Relaxed structures from a DFT study of interstitial H near the interface of amorphous Al2O3 on amorphous InGa3Zn2O8

They can include metastable forms and reference structures, such as a clean host or a free molecule. Learned potentials proposed many of the starting structures, and made any amorphous part.

A periodic cell (Al52Ga30HIn10O158Zn20, net moment 1 μB), relaxed in r2SCAN:
271
Lattice="11 0 0 0 11 0 0 0 25.3497" pbc="T T T"
O 7.871 9.365 0.198
Ga 8.327 3.934 0.285
O 0.292 9.902 0.284
In 2.513 3.887 0.443
O 5.566 7.169 0.616
Zn 7.564 0.312 0.667
Zn 3.613 0.658 0.709
Ga 9.587 9.089 0.935
Ga 5.53 5.227 0.957
Ga 3.439 7.336 1.018
O 8.954 5.502 1.101
O 5.816 3.198 1.188
O 3.675 5.458 1.153
O 1.522 7.73 1.206
In 0.005 6.19 1.283
O 8.997 2.842 1.609
O 3.012 2.277 1.677
Zn 10.939 2.855 1.734
O 3.303 10.06 1.713
O 0.369 0.977 1.785
Zn 1.442 9.707 1.924
O 6.277 0.35 2.147
O 8.993 10.561 2.105
O 0.816 4.453 2.314
O 9.87 7.796 2.331
Ga 6.049 2.091 2.608
O 6.015 5.523 2.777
Zn 8.3 6.399 2.751
O 3.955 7.798 2.783
O 7.248 8.012 3.009
Ga 10.275 0.363 3.19
Zn 8.741 3.638 3.325
Ga 5.641 7.289 3.369
Ga 3.867 9.842 3.442
In 7.299 10.022 3.449
Ga 2.84 2.006 3.464
O 0.385 9.825 3.613
O 0.957 6.71 3.835
O 7.292 2.438 3.925
O 4.663 2.535 3.855
Zn 4.795 4.573 3.903
Ga 10.716 8.062 3.97
O 2.877 0.325 4.107
Ga 1.289 4.804 4.075
O 10.01 1.904 4.254
O 8.732 5.252 4.28
Zn 2.796 7.132 4.324
O 5.44 9.747 4.379
O 1.771 2.948 4.576
O 3.126 5.22 4.665
O 8.72 10.691 4.878
O 2.983 8.9 5.037
Zn 1.63 10.333 5.138
Ga 8.319 1.524 5.212
O 5.216 7.216 5.184
Ga 5.498 2.442 5.564
O 5.92 4.253 5.602
O 10.059 7.995 5.652
O 0.537 4.713 5.815
Zn 10.707 2.925 5.875
Ga 4.656 8.851 5.981
O 6.664 1.121 6.089
In 7.833 5.009 6.2
Zn 4.832 5.836 6.412
O 8.754 2.883 6.486
In 2.452 3.869 6.542
Zn 10.78 6.33 6.62
O 4.051 2.425 6.729
In 9.146 9.581 6.684
O 0.602 10.294 6.714
O 4.565 10.448 6.995
O 7.109 9.152 7.191
O 0.959 2.477 7.436
Ga 6.349 10.811 7.401
O 9.211 5.745 7.491
O 1.353 7.056 7.52
O 6.35 5.987 7.646
Zn 1.534 0.624 7.739
O 3.667 5.087 7.749
O 4.254 8.044 7.777
Ga 0.882 8.757 7.81
O 8.836 0.265 8.053
Ga 4.45 1.915 8.445
In 8.047 2.241 8.473
O 10.134 8.908 8.509
O 6.138 1.177 8.697
Zn 2.946 6.719 8.686
Ga 3.89 9.78 8.673
In 6.22 7.812 8.766
O 3.151 0.729 8.892
Ga 5.487 4.821 8.958
O 2.075 9.474 8.967
Ga 0.388 2.744 9.217
O 7.16 4.006 9.164
Zn 8.813 5.151 9.262
O 9.668 3.234 9.519
O 5.52 9.7 9.629
O 0.263 0.871 9.701
O 4.528 3.284 9.669
O 1.659 3.956 9.803
Ga 9.603 10.915 9.753
O 4.906 6.303 9.948
Ga 9.539 7.908 9.934
O 7.825 7.275 9.981
O 10.178 6.253 10.327
Zn 1.912 0.034 10.357
Zn 6.319 0.248 10.565
O 8.227 0.997 10.556
O 2.31 6.927 10.708
Ga 3.111 3.339 10.822
O 9.79 9.474 11.011
In 0.847 5.43 11.15
O 3.021 9.851 11.364
O 2.466 1.762 11.545
In 9.135 2.613 11.622
Zn 7.762 6.301 11.724
Ga 4.327 6.416 11.711
Ga 2.219 8.354 11.945
O 0.003 3.551 11.957
O 3.513 4.681 12.048
O 5.34 1.064 12.059
O 8.231 4.487 12.164
O 6.008 6.894 12.417
Zn 3.687 0.228 12.533
O 10.302 1.122 12.821
Ga 1.088 1.572 12.81
Ga 9.829 9.084 12.842
O 3.486 7.513 13.041
O 8.474 7.816 12.993
O 0.635 8.344 13.006
O 0.693 5.654 13.284
Ga 6.188 1.923 13.399
O 1.976 0.092 13.536
Ga 6.701 8.216 13.524
O 8.039 2.151 13.633
O 5.998 3.721 13.698
Al 0.078 4.075 13.656
O 6.535 10.012 13.749
Al 7.845 4.116 13.846
Zn 4.12 4.185 13.771
O 1.291 2.869 14.08
Al 0.734 7.069 14.274
O 9.719 10.038 14.417
Ga 9.47 0.97 14.545
O 9.583 4.095 14.589
O 7.503 5.619 14.83
Al 3.75 7.527 14.85
O 5.53 1.377 15.119
O 4.214 5.732 15.051
O 5.787 7.654 15.145
O 3.402 9.329 15.143
Al 2.028 10.495 15.166
Al 6.495 10.853 15.245
O 2.098 6.823 15.317
O 10.348 7.312 15.306
O 3.308 3.447 15.522
Al 5.883 5.808 15.653
Al 8.799 6.526 15.726
Al 1.483 2.531 15.845
O 8.086 0.377 15.87
O 10.553 1.924 15.895
Al 2.57 5.149 15.9
Al 9.977 9.021 15.912
O 2.317 0.977 16.064
O 0.872 4.297 16.139
O 8.303 8.246 16.139
O 0.694 9.68 16.065
Al 4.809 2.705 16.188
Al 9.928 3.643 16.371
O 5.844 4.132 16.511
O 5.793 9.896 16.578
Al 6.631 8.231 16.789
Al 4.105 9.386 16.782
O 8.204 2.944 16.86
O 9.067 5.239 16.945
O 4.13 7.679 17.069
O 6.734 6.382 17.205
Al 7.393 4.451 17.341
Al 8.174 1.298 17.37
H 6.209 0.129 17.585
O 2.711 5.324 17.643
O 4.372 1.926 17.687
O 2.939 10.222 17.676
O 1.623 2.553 17.822
Al 1.181 9.634 17.804
Al 2.73 1.038 17.94
O 6.642 0.794 18.172
O 10.385 3.491 18.221
Al 1.251 4.369 18.249
Al 2.943 6.995 18.179
O 10.277 9.136 18.17
O 1.486 7.976 18.272
O 9.451 0.857 18.485
O 6.897 8.514 18.532
O 0.961 0.225 18.612
Al 0.016 1.841 18.569
O 0.206 5.771 18.583
Al 9.562 5.08 18.947
Al 7.316 6.792 18.968
Al 10.821 7.46 18.991
O 7.589 4.761 19.081
O 9.06 6.873 19.126
Al 5.17 1.57 19.267
Al 9.547 10.293 19.368
O 4.681 9.252 19.649
O 3.436 0.94 19.709
O 3.512 6.764 19.818
Al 6.41 9.723 19.794
O 1.92 4.243 20.052
O 6.021 6.393 20.126
O 6.084 2.832 20.185
O 0.518 1.9 20.288
O 8.076 10.153 20.268
Al 1.054 0.162 20.501
O 5.789 0.376 20.513
Al 6.224 4.634 20.538
O 2.132 9.723 20.6
O 9.881 4.726 20.671
O 0.244 7.487 20.723
Al 4.89 7.728 20.654
Al 3.799 10.43 20.668
Al 2.991 5.439 20.825
O 10.511 10.348 20.817
Al 1.381 3.035 21.245
O 4.436 4.542 21.354
O 6.391 8.688 21.369
Al 6.706 1.665 21.555
Al 0.128 5.812 21.559
Al 1.786 8.145 21.565
O 1.883 6.231 21.95
O 3.656 8.223 21.912
O 8.375 2.356 21.961
O 7.282 4.862 22.026
Al 7.752 9.633 21.957
Al 8.963 4.215 22.105
O 1.104 0.411 22.294
O 2.756 2.458 22.265
O 0.477 3.969 22.406
O 3.989 10.938 22.459
Al 10.722 10.213 22.636
Al 4.222 3.368 22.662
O 7.069 0.114 22.754
O 5.707 2.429 22.842
O 9.853 5.968 22.828
O 9.202 9.072 22.78
Al 2.572 0.835 23.06
O 0.899 8.837 23.062
O 5.098 6.405 23.255
Al 6.657 5.767 23.42
Al 4.27 7.887 23.504
Al 5.434 10.81 23.517
Al 8.796 1.763 23.593
Al 9.341 7.457 23.576
O 10.076 0.561 23.925
O 9.337 3.6 23.941
O 7.644 7.134 23.988
Al 0.112 3.981 24.093
O 5.487 9.121 24.061
O 4.117 3.496 24.422
O 2.957 8.002 24.648
O 2.177 0.557 24.716
Al 5.758 2.577 24.761
O 6.707 4.608 24.81
Al 1.133 8.393 24.807
O 5.164 0.851 24.905
O 7.575 1.933 24.871
O 0.971 5.192 25.002
O 10.352 7.7 25.005
Al 6.657 8.202 25.05
O 0.601 2.617 25.111
Al 0.481 0.76 25.277

A periodic cell (Al52Ga30HIn10O158Zn20, net moment 1 μB), relaxed in r2SCAN:
271
Lattice="11 0 0 0 11 0 0 0 25.3497" pbc="T T T"
O 7.884 9.384 0.205
Ga 8.339 3.931 0.28
O 0.306 9.918 0.272
In 2.51 3.907 0.464
Zn 7.577 0.331 0.664
Zn 3.639 0.675 0.708
O 5.588 7.186 0.657
Ga 9.602 9.102 0.927
Ga 5.538 5.239 0.963
Ga 3.459 7.356 1
O 8.971 5.495 1.107
O 5.824 3.21 1.2
O 3.685 5.478 1.157
O 1.536 7.743 1.192
In 0.015 6.205 1.272
O 9.002 2.842 1.616
O 3.025 2.288 1.681
Zn 10.94 2.868 1.731
O 3.317 10.078 1.712
O 0.384 0.991 1.784
Zn 1.457 9.716 1.911
O 6.287 0.354 2.142
O 9.007 10.57 2.107
O 0.838 4.459 2.3
O 9.879 7.804 2.32
Ga 6.053 2.092 2.611
Zn 8.312 6.4 2.75
O 6.024 5.521 2.784
O 3.96 7.813 2.776
O 7.263 8.011 3.023
Ga 10.292 0.371 3.182
Zn 8.735 3.64 3.325
Ga 5.647 7.292 3.352
Ga 3.874 9.846 3.44
In 7.308 10.023 3.44
Ga 2.844 2.003 3.462
O 0.396 9.828 3.604
O 0.963 6.712 3.822
O 7.295 2.433 3.93
O 4.667 2.531 3.857
Zn 4.8 4.57 3.9
Ga 10.725 8.066 3.96
O 2.882 0.325 4.113
Ga 1.298 4.807 4.067
O 10.015 1.895 4.258
O 8.736 5.251 4.283
Zn 2.804 7.133 4.306
O 5.449 9.757 4.378
O 1.774 2.948 4.57
O 3.13 5.221 4.66
O 8.713 10.684 4.886
O 2.988 8.898 5.033
Zn 1.635 10.327 5.136
Ga 8.324 1.518 5.214
O 5.22 7.216 5.17
Ga 5.499 2.436 5.565
O 5.918 4.247 5.603
O 10.066 7.989 5.641
O 0.539 4.711 5.805
Zn 10.705 2.927 5.868
Ga 4.663 8.847 5.971
O 6.67 1.127 6.105
In 7.827 5.005 6.198
Zn 4.826 5.84 6.398
O 8.758 2.88 6.485
In 2.452 3.856 6.532
Zn 10.775 6.323 6.609
O 4.048 2.41 6.725
In 9.137 9.562 6.675
O 0.605 10.282 6.711
O 4.567 10.439 6.996
O 7.103 9.136 7.19
O 0.952 2.468 7.429
Ga 6.353 10.8 7.397
O 9.209 5.742 7.489
O 1.348 7.041 7.519
O 6.343 5.98 7.636
Zn 1.532 0.618 7.727
O 3.669 5.072 7.738
O 4.25 8.031 7.763
Ga 0.881 8.744 7.804
O 8.822 0.249 8.046
Ga 4.443 1.892 8.44
In 8.034 2.225 8.463
O 10.128 8.892 8.498
O 6.129 1.154 8.705
Zn 2.942 6.705 8.678
Ga 3.885 9.761 8.665
In 6.211 7.795 8.764
O 3.139 0.711 8.888
Ga 5.466 4.803 8.935
O 2.073 9.447 8.971
O 7.142 3.99 9.142
Ga 0.372 2.725 9.208
Zn 8.799 5.13 9.252
O 9.652 3.214 9.518
O 5.505 9.673 9.637
O 0.249 0.853 9.696
O 4.514 3.263 9.661
Ga 9.592 10.893 9.741
O 1.645 3.932 9.801
O 4.88 6.282 9.929
Ga 9.531 7.88 9.915
O 7.817 7.247 9.972
Zn 1.9 0.013 10.349
O 10.161 6.227 10.335
Zn 6.306 0.224 10.564
O 8.217 0.966 10.559
O 2.295 6.901 10.705
Ga 3.098 3.312 10.815
O 9.782 9.448 10.995
In 0.834 5.402 11.147
O 3 9.834 11.369
O 2.453 1.739 11.549
In 9.128 2.574 11.623
Zn 7.759 6.263 11.714
Ga 4.311 6.393 11.694
Ga 2.205 8.331 11.935
O 10.989 3.522 11.961
O 3.503 4.657 12.039
O 5.331 1.018 12.073
O 8.209 4.441 12.166
O 6 6.894 12.369
Zn 3.664 0.207 12.539
O 10.285 1.104 12.845
Ga 1.071 1.552 12.813
Ga 9.818 9.056 12.819
O 3.473 7.486 13.03
O 8.464 7.786 12.982
O 0.623 8.319 13
O 0.676 5.624 13.282
Ga 6.182 1.846 13.43
O 1.956 0.073 13.546
Ga 6.688 8.218 13.476
O 8.026 2.109 13.669
O 5.975 3.658 13.713
Al 0.064 4.045 13.661
Zn 4.093 4.132 13.756
Al 7.824 4.058 13.842
O 6.555 10 13.807
O 1.292 2.854 14.079
Al 0.737 7.041 14.262
O 9.689 10.006 14.394
Ga 9.448 0.939 14.58
O 9.569 4.061 14.603
O 7.491 5.568 14.816
Al 3.742 7.498 14.834
O 4.193 5.689 15.04
O 5.766 7.574 15.07
O 3.373 9.297 15.148
O 5.53 1.327 15.152
Al 2.01 10.474 15.174
O 2.093 6.801 15.313
O 10.346 7.276 15.292
Al 6.497 10.812 15.338
O 3.304 3.413 15.521
Al 5.868 5.735 15.619
Al 8.812 6.454 15.685
Al 1.484 2.51 15.846
O 8.101 0.315 15.942
O 10.568 1.898 15.892
Al 2.568 5.124 15.898
Al 9.953 8.988 15.862
O 2.32 0.956 16.071
O 8.292 8.171 16.129
O 0.653 9.673 16.073
Al 4.804 2.668 16.176
O 0.88 4.276 16.151
Al 9.902 3.568 16.384
O 5.847 4.091 16.496
O 5.784 9.762 16.556
Al 6.567 8.145 16.655
Al 4.095 9.374 16.783
O 8.177 2.838 16.919
O 9.024 5.175 16.931
O 4.146 7.663 17.065
O 6.663 6.374 17.199
Al 7.385 4.349 17.34
Al 8.056 1.192 17.488
O 2.719 5.322 17.641
O 4.388 1.939 17.692
O 2.924 10.205 17.677
O 1.628 2.535 17.832
Al 1.17 9.632 17.806
Al 2.757 1.031 17.947
O 10.384 3.476 18.223
Al 1.26 4.364 18.236
Al 2.945 6.995 18.173
O 1.471 7.967 18.248
O 10.229 9.123 18.218
O 6.628 0.61 18.355
H 8.057 8.63 18.378
O 9.451 0.868 18.519
O 7.088 8.539 18.463
O 0.939 0.204 18.634
Al 0.022 1.832 18.583
O 0.195 5.764 18.553
Al 9.576 5.052 18.934
Al 7.306 6.631 18.934
Al 10.821 7.449 18.983
O 7.58 4.745 19.063
O 9.036 6.858 19.071
Al 5.212 1.566 19.249
Al 9.612 10.344 19.415
Al 6.457 10.132 19.501
O 4.838 9.324 19.586
O 3.461 0.922 19.699
O 3.536 6.832 19.808
O 1.934 4.286 20.048
O 6.014 6.4 20.087
O 6.071 2.867 20.189
O 8.086 10.116 20.227
O 0.56 1.912 20.295
Al 1.106 0.173 20.523
O 5.758 0.439 20.626
Al 6.177 4.646 20.577
Al 4.997 7.821 20.645
O 2.185 9.732 20.586
O 9.878 4.745 20.667
O 0.249 7.49 20.705
Al 3.872 10.434 20.687
Al 3.009 5.501 20.812
O 10.546 10.374 20.854
Al 1.411 3.068 21.241
O 4.431 4.585 21.372
O 6.391 8.619 21.495
Al 6.695 1.722 21.585
Al 0.142 5.828 21.566
Al 1.812 8.167 21.55
O 1.903 6.277 21.946
O 3.704 8.272 21.881
Al 7.715 9.621 21.921
O 8.371 2.394 21.957
O 7.271 4.903 22.028
Al 8.953 4.254 22.11
O 1.137 0.414 22.313
O 2.775 2.479 22.266
O 0.51 4.014 22.399
O 4.005 10.946 22.489
Al 4.216 3.413 22.689
Al 10.728 10.227 22.658
O 7.107 0.142 22.766
O 9.847 5.992 22.814
O 9.194 9.093 22.762
O 5.716 2.499 22.863
O 0.909 8.844 23.048
Al 2.6 0.856 23.074
O 5.081 6.404 23.321
Al 6.654 5.795 23.441
Al 4.296 7.922 23.484
Al 5.466 10.818 23.528
Al 8.789 1.761 23.577
Al 9.335 7.485 23.566
O 10.086 0.579 23.923
O 9.349 3.619 23.928
O 7.654 7.139 24.024
Al 0.123 3.994 24.085
O 5.487 9.146 24.111
O 4.109 3.515 24.446
O 2.971 8.023 24.629
O 2.195 0.586 24.729
Al 5.767 2.61 24.772
O 6.712 4.615 24.818
Al 1.147 8.403 24.793
O 5.189 0.878 24.904
O 7.593 1.962 24.876
O 0.977 5.21 24.993
O 10.36 7.718 24.992
O 0.605 2.635 25.109
Al 6.666 8.218 25.07
Al 0.496 0.78 25.276

A periodic cell (Al52Ga30HIn10O158Zn20, charge +1), relaxed in r2SCAN:
271
Lattice="11 0 0 0 11 0 0 0 25.3497" pbc="T T T"
Ga 8.357 3.909 0.235
O 7.867 9.384 0.225
O 0.281 9.906 0.288
In 2.506 3.9 0.444
Zn 7.569 0.339 0.723
Zn 3.61 0.673 0.69
O 5.592 7.189 0.715
Ga 9.582 9.093 0.934
Ga 5.535 5.232 0.968
Ga 3.431 7.336 1.014
O 5.792 3.196 1.213
O 3.677 5.463 1.171
O 8.94 5.465 1.161
O 1.508 7.724 1.205
In 10.975 6.189 1.256
O 8.964 2.822 1.62
O 2.99 2.286 1.679
Zn 10.909 2.868 1.701
O 3.29 10.097 1.73
O 0.357 0.99 1.77
Zn 1.439 9.7 1.908
O 8.977 10.556 2.142
O 6.266 0.352 2.182
O 0.779 4.46 2.324
O 9.854 7.796 2.329
Ga 6.027 2.094 2.624
O 6.001 5.51 2.804
Zn 8.289 6.405 2.77
O 3.921 7.815 2.789
O 7.243 8.001 3.093
Ga 10.283 0.377 3.162
Zn 8.671 3.681 3.282
Ga 5.611 7.285 3.341
Ga 2.811 2.006 3.458
Ga 3.844 9.859 3.453
In 7.277 10.013 3.473
O 0.367 9.828 3.601
O 4.635 2.542 3.866
Zn 4.758 4.576 3.899
O 0.932 6.714 3.876
O 7.262 2.452 3.955
Ga 10.694 8.07 3.963
O 2.854 0.339 4.134
Ga 1.253 4.81 4.077
O 9.999 1.857 4.28
O 8.713 5.244 4.312
Zn 2.776 7.135 4.326
O 5.409 9.771 4.405
O 1.742 2.943 4.579
O 3.095 5.21 4.679
O 8.645 10.681 4.937
O 2.94 8.909 5.043
Zn 1.589 10.339 5.124
Ga 8.306 1.524 5.215
O 5.156 7.224 5.17
Ga 5.487 2.455 5.558
O 5.894 4.266 5.622
O 10.02 8 5.64
O 0.511 4.694 5.827
Zn 10.705 2.899 5.851
Ga 4.607 8.851 5.977
O 6.651 1.157 6.133
In 7.806 4.993 6.216
Zn 4.795 5.853 6.404
O 8.757 2.867 6.505
In 2.438 3.859 6.519
Zn 10.734 6.324 6.581
O 4.04 2.429 6.728
In 9.113 9.573 6.697
O 0.543 10.294 6.691
O 4.524 10.443 7.002
O 7.08 9.164 7.216
O 0.952 2.444 7.433
O 1.333 7.05 7.442
Ga 6.302 10.811 7.385
O 9.182 5.75 7.504
Zn 1.529 0.582 7.725
O 3.635 5.084 7.744
O 6.309 6.01 7.65
O 4.205 8.04 7.791
Ga 0.848 8.737 7.757
O 8.844 0.248 8.091
Ga 4.433 1.91 8.439
In 8.025 2.21 8.473
O 10.111 8.838 8.476
O 6.112 1.158 8.71
Zn 2.865 6.697 8.681
Ga 3.851 9.775 8.68
In 6.172 7.825 8.77
O 3.129 0.737 8.889
Ga 5.436 4.823 8.922
O 2.016 9.522 8.894
O 7.114 3.987 9.08
Ga 0.357 2.717 9.192
Zn 8.766 5.103 9.25
O 9.644 3.216 9.54
O 4.493 3.289 9.649
O 5.469 9.697 9.646
O 0.224 0.875 9.739
O 1.589 3.945 9.82
Ga 9.573 10.925 9.796
Ga 9.489 7.895 9.909
O 4.852 6.289 9.953
O 7.753 7.362 10.017
Zn 1.88 0.032 10.342
O 10.001 6.215 10.427
Zn 6.287 0.237 10.566
O 8.195 0.996 10.578
O 2.039 6.916 10.572
Ga 3.072 3.342 10.797
O 9.788 9.461 10.994
In 0.714 5.374 11.178
O 2.982 9.809 11.3
O 2.449 1.749 11.498
In 9.15 2.581 11.663
Ga 4.467 6.321 11.743
Zn 7.882 6.298 11.729
Ga 2.173 8.284 11.816
O 3.54 4.653 12.033
O 5.324 1.025 12.077
O 10.997 3.508 12.081
O 8.203 4.438 12.139
O 6.094 6.842 12.443
Zn 3.65 0.199 12.477
Ga 1.043 1.571 12.749
O 10.275 1.04 12.821
Ga 9.854 9.101 12.837
O 3.495 7.467 12.888
O 8.514 7.816 13.026
O 0.641 8.335 12.979
O 0.685 5.639 13.292
Ga 6.19 1.86 13.427
O 1.947 0.07 13.466
Ga 6.735 8.216 13.523
O 8.034 2.116 13.647
O 5.986 3.682 13.708
Al 0.168 4.06 13.847
Zn 4.068 4.07 13.754
Al 7.848 4.078 13.825
O 6.59 9.996 13.799
O 1.389 2.787 14.04
Al 0.737 7.069 14.25
O 9.726 10.003 14.446
Ga 9.452 0.938 14.579
O 9.553 4.047 14.61
Al 3.75 7.495 14.669
O 7.534 5.626 14.772
O 4.196 5.698 14.982
O 5.54 1.324 15.13
O 5.723 7.577 15.08
O 3.354 9.278 15.073
Al 2.015 10.504 15.093
O 2.133 6.853 15.265
O 10.349 7.301 15.297
Al 6.507 10.799 15.337
O 3.331 3.424 15.524
Al 5.896 5.703 15.535
Al 8.831 6.451 15.722
Al 1.535 2.518 15.815
O 8.1 0.345 15.924
O 10.576 1.909 15.874
O 0.88 4.314 15.877
Al 2.567 5.153 15.853
Al 10.079 9.022 15.925
O 2.354 0.95 16.042
O 0.745 9.684 16.053
Al 4.83 2.663 16.164
O 8.391 8.218 16.301
Al 9.855 3.553 16.388
O 5.871 4.087 16.447
O 5.714 9.787 16.515
Al 4.028 9.447 16.692
O 9.033 5.178 16.939
Al 6.093 8.043 16.88
O 8.163 2.864 16.966
O 6.675 6.326 17.161
O 4.255 7.758 17.184
H 8.212 8.368 17.268
Al 7.361 4.403 17.374
Al 8.054 1.2 17.481
O 2.7 5.349 17.599
O 4.402 1.948 17.678
O 2.949 10.231 17.698
O 1.65 2.594 17.769
Al 1.216 9.656 17.804
Al 2.772 1.058 17.942
O 10.306 9.142 18.126
O 10.417 3.488 18.191
Al 2.985 7.004 18.195
O 1.52 7.976 18.211
O 6.624 0.597 18.316
Al 1.314 4.367 18.336
O 6.936 8.495 18.412
O 9.456 0.838 18.498
O 0.984 0.25 18.596
Al 0.018 1.833 18.555
O 0.227 5.753 18.554
Al 9.577 5.071 18.944
Al 7.345 6.781 18.954
O 9.095 6.89 19.042
Al 10.87 7.449 18.955
O 7.604 4.805 19.084
Al 5.237 1.558 19.228
Al 6.475 10.065 19.385
Al 9.573 10.279 19.369
O 3.497 0.949 19.692
O 4.839 9.347 19.673
O 3.552 6.813 19.823
O 6.07 2.917 20.132
O 1.974 4.274 20.073
O 6.042 6.441 20.099
O 8.065 10.035 20.202
O 0.57 1.928 20.262
Al 1.089 0.18 20.5
O 5.836 0.465 20.619
Al 6.215 4.698 20.559
O 2.19 9.752 20.581
O 9.882 4.733 20.67
O 0.293 7.506 20.671
Al 5.011 7.837 20.689
Al 3.874 10.467 20.691
O 10.538 10.359 20.798
Al 3.029 5.506 20.858
Al 1.398 3.059 21.262
O 4.457 4.597 21.396
Al 6.675 1.819 21.499
Al 0.135 5.847 21.559
Al 1.824 8.17 21.554
O 6.367 8.578 21.629
O 3.684 8.243 21.907
Al 7.714 9.58 21.898
O 8.353 2.363 21.973
O 7.275 4.894 22.039
O 1.891 6.269 21.959
Al 8.966 4.235 22.151
O 1.117 0.419 22.288
O 2.771 2.47 22.268
O 0.492 4.006 22.405
O 4.018 10.953 22.486
Al 10.725 10.198 22.618
Al 4.219 3.401 22.684
O 9.198 9.071 22.73
O 7.205 0.121 22.841
O 5.714 2.471 22.849
O 9.852 6.051 22.768
O 0.911 8.844 23.048
Al 2.585 0.841 23.064
O 5.076 6.401 23.393
Al 8.546 1.388 23.473
Al 6.652 5.782 23.456
Al 4.29 7.923 23.509
Al 5.474 10.818 23.537
Al 9.318 7.487 23.566
O 10.041 0.494 23.886
O 9.323 3.774 23.949
Al 0.088 3.978 24.088
O 7.651 7.123 24.06
O 5.462 9.157 24.156
O 4.105 3.499 24.44
O 2.164 0.563 24.714
O 2.956 8.019 24.652
Al 5.764 2.611 24.78
O 6.687 4.588 24.83
Al 1.13 8.394 24.796
O 5.178 0.88 24.908
O 7.588 1.929 24.873
O 0.968 5.181 25.007
O 10.343 7.71 24.998
O 0.564 2.607 25.097
Al 6.651 8.21 25.087
Al 0.456 0.762 25.251
